Relaxed surfaces of FeCo8 (I4/mmm)

Miller indices refer to the conventional cell with roughly a = 7.5 Å, c = 3.5 Å. A slab's termination, or an adsorbate's site, needn't be the most stable one. Unless it was free, the lattice is the bulk crystal's, which may come from another functional.

A (301) slab (48 Co and 6 Fe atoms, net moment 104.9 μB), relaxed in r2SCAN:
54
Lattice="7.4779 0 0 3.7352 6.4782 0 0 0 24.3615" pbc="T T F"
Fe 2.502 1.446 7.078
Co 9.948 5.748 7.134
Co 5.007 1.441 7.182
Co 7.451 1.457 7.153
Co 3.75 3.618 7.182
Co 6.225 3.596 7.156
Co 8.703 3.617 7.166
Co 4.984 5.727 7.153
Co 7.481 5.733 7.166
Co 4.953 0.012 9.115
Co 6.212 2.19 9.134
Co 8.726 2.188 9.146
Co 2.484 4.285 9.115
Co 5 4.287 9.134
Co 7.458 4.309 9.105
Co 6.254 6.467 9.146
Fe 11.204 6.473 9.08
Co 3.752 2.167 9.155
Co 7.478 2.858 11.148
Co 6.211 5.051 11.148
Co 1.262 0.729 11.179
Co 3.727 0.744 11.174
Co 6.233 0.743 11.174
Co 2.506 2.857 11.174
Co 4.973 2.873 11.15
Co 3.757 5.029 11.174
Fe 8.72 5.038 11.159
Co 2.481 1.433 13.182
Co 4.988 1.419 13.188
Co 7.494 1.418 13.187
Co 3.721 3.612 13.188
Fe 6.235 3.602 13.202
Co 8.745 3.59 13.214
Co 4.971 5.784 13.187
Co 7.478 5.783 13.214
Co 9.983 5.767 13.211
Co 6.267 2.151 15.247
Co 8.702 2.173 15.215
Co 4.994 4.355 15.247
Co 9.955 4.353 15.227
Co 6.229 6.453 15.215
Co 8.744 6.45 15.227
Co 11.204 6.473 15.207
Fe 3.751 2.167 15.282
Co 7.498 4.332 15.256
Co 3.77 0.705 17.209
Co 6.213 0.721 17.18
Co 2.494 2.914 17.209
Co 5.007 2.893 17.227
Co 7.475 2.907 17.195
Co 3.728 5.023 17.18
Co 6.252 5.023 17.195
Co 8.731 5.044 17.206
Fe 1.24 0.717 17.284

A (100) slab (24 Co and 3 Fe atoms, net moment 53.1 μB), relaxed in r2SCAN with the first 9 atoms held:
27
Lattice="3.5233 0 0 0 7.4816 0 0 0 24.1423" pbc="T T F"
Co 1.762 3.741 10.811
Co 1.762 1.266 10.857
Co 1.762 6.215 10.857
Co 0 0 12.111
Co 0 2.475 12.065
Co 0 5.007 12.065
Co 1.762 1.22 13.331
Fe 1.762 3.741 13.331
Co 1.762 6.261 13.331
Co 0 0 7.244
Co 0 2.496 7.276
Co 0 4.985 7.276
Co 1.762 1.274 8.296
Co 1.762 3.741 8.337
Co 1.762 6.208 8.296
Fe 0 0 9.589
Co 0 2.523 9.601
Co 0 4.959 9.601
Co 0 0 14.548
Co 0 2.466 14.575
Co 0 5.016 14.575
Co 1.762 1.252 15.814
Co 1.762 6.23 15.814
Co 1.762 3.741 15.865
Co 0 2.522 16.889
Co 0 4.959 16.889
Fe 0 0 16.997

A (211) slab (40 Co and 5 Fe atoms, net moment 87.6 μB), relaxed in r2SCAN:
45
Lattice="5.5759 0 0 -1.6698 7.2891 0 0 0 25.4797" pbc="T T F"
Co 1.583 1.662 7.268
Co 1.022 4.078 7.254
Co 0.478 6.495 7.271
Co 4.955 2.448 7.935
Fe 3.841 7.275 7.877
Co 4.45 4.825 7.978
Co 3.325 0.76 8.679
Co 2.768 3.226 8.66
Co 2.225 5.61 8.688
Co 1.148 1.54 9.524
Co 0.583 3.989 9.516
Co 0.02 6.39 9.534
Fe 4.451 2.305 10.307
Co 3.895 4.756 10.311
Co 3.348 7.138 10.321
Co 2.773 0.62 11.136
Co 2.205 3.063 11.118
Co 1.659 5.511 11.103
Co 0.029 3.84 11.944
Co -0.539 6.284 11.925
Co 0.573 1.394 11.951
Fe 3.35 4.599 12.74
Co 2.795 7.049 12.715
Co 3.904 2.15 12.764
Co 2.22 0.516 13.529
Co 1.094 5.358 13.536
Co 1.663 2.915 13.555
Co 0.02 1.289 14.344
Co -0.536 3.688 14.377
Co -1.082 6.136 14.361
Co 3.351 2.06 15.159
Co 2.804 4.443 15.169
Fe 2.248 6.893 15.173
Co 1.104 2.809 15.946
Co 1.645 0.369 15.956
Co 0.541 5.209 15.964
Co 5.044 1.149 16.801
Co 4.474 3.589 16.792
Co 3.931 5.973 16.82
Co 2.25 4.374 17.502
Co 1.745 6.751 17.545
Fe 2.859 1.924 17.603
Co 1.21 0.248 18.211
Co 0.645 2.704 18.209
Co 0.101 5.12 18.226

A (411) slab (56 Co and 7 Fe atoms, net moment 122.8 μB), relaxed in r2SCAN with the first 21 atoms held:
63
Lattice="7.4779 0 0 1.2525 8.1743 0 0 0 24.9013" pbc="T T F"
Co 1.253 5.909 10.808
Co 3.759 5.914 10.823
Co 6.224 5.894 10.805
Fe 2.498 3.8 11.366
Co 5.009 3.815 11.379
Co 7.464 3.786 11.354
Co 1.237 1.687 11.91
Co 3.743 1.691 11.925
Co 6.249 1.707 11.927
Co 1.268 7.814 12.436
Co 3.734 7.794 12.418
Co 6.24 7.81 12.421
Co 2.519 5.715 12.992
Co 4.973 5.686 12.967
Fe 7.485 5.701 12.979
Co 1.253 3.592 13.538
Co 3.759 3.607 13.54
Co 6.224 3.587 13.523
Co 2.498 1.536 14.034
Co 5.004 1.54 14.049
Co 7.469 1.52 14.032
Co 2.496 4.118 7.199
Co 4.991 4.069 7.224
Co 7.477 4.094 7.196
Co 1.262 2.102 7.702
Co 3.724 2.075 7.689
Co 6.241 2.084 7.697
Fe 1.265 8.148 8.13
Co 3.772 8.171 8.231
Co 6.213 8.156 8.221
Co 4.991 6.067 8.641
Co 7.465 6.065 8.644
Co 2.518 6.069 8.666
Co 1.243 4.007 9.211
Co 3.733 4.013 9.223
Co 6.255 4.028 9.232
Fe 4.984 1.904 9.746
Co 2.467 1.873 9.764
Co 7.512 1.918 9.782
Co 4.979 7.946 10.303
Co 2.51 7.975 10.313
Co 7.49 7.957 10.31
Co 2.473 7.599 14.592
Fe 4.997 7.612 14.624
Co 7.512 7.615 14.599
Co 1.267 5.501 15.138
Co 3.731 5.485 15.116
Co 6.239 5.485 15.134
Co 2.515 3.424 15.638
Co 4.972 3.423 15.633
Co 7.485 3.431 15.64
Co 6.216 1.306 16.202
Fe 1.253 1.332 16.298
Co 3.778 1.351 16.289
Co 1.24 7.379 16.682
Co 3.759 7.395 16.693
Co 6.248 7.422 16.702
Co 4.998 5.349 17.17
Co 2.508 5.353 17.173
Co 7.483 5.358 17.179
Fe 6.221 3.229 17.706
Co 3.724 3.326 17.677
Co 1.265 3.36 17.687
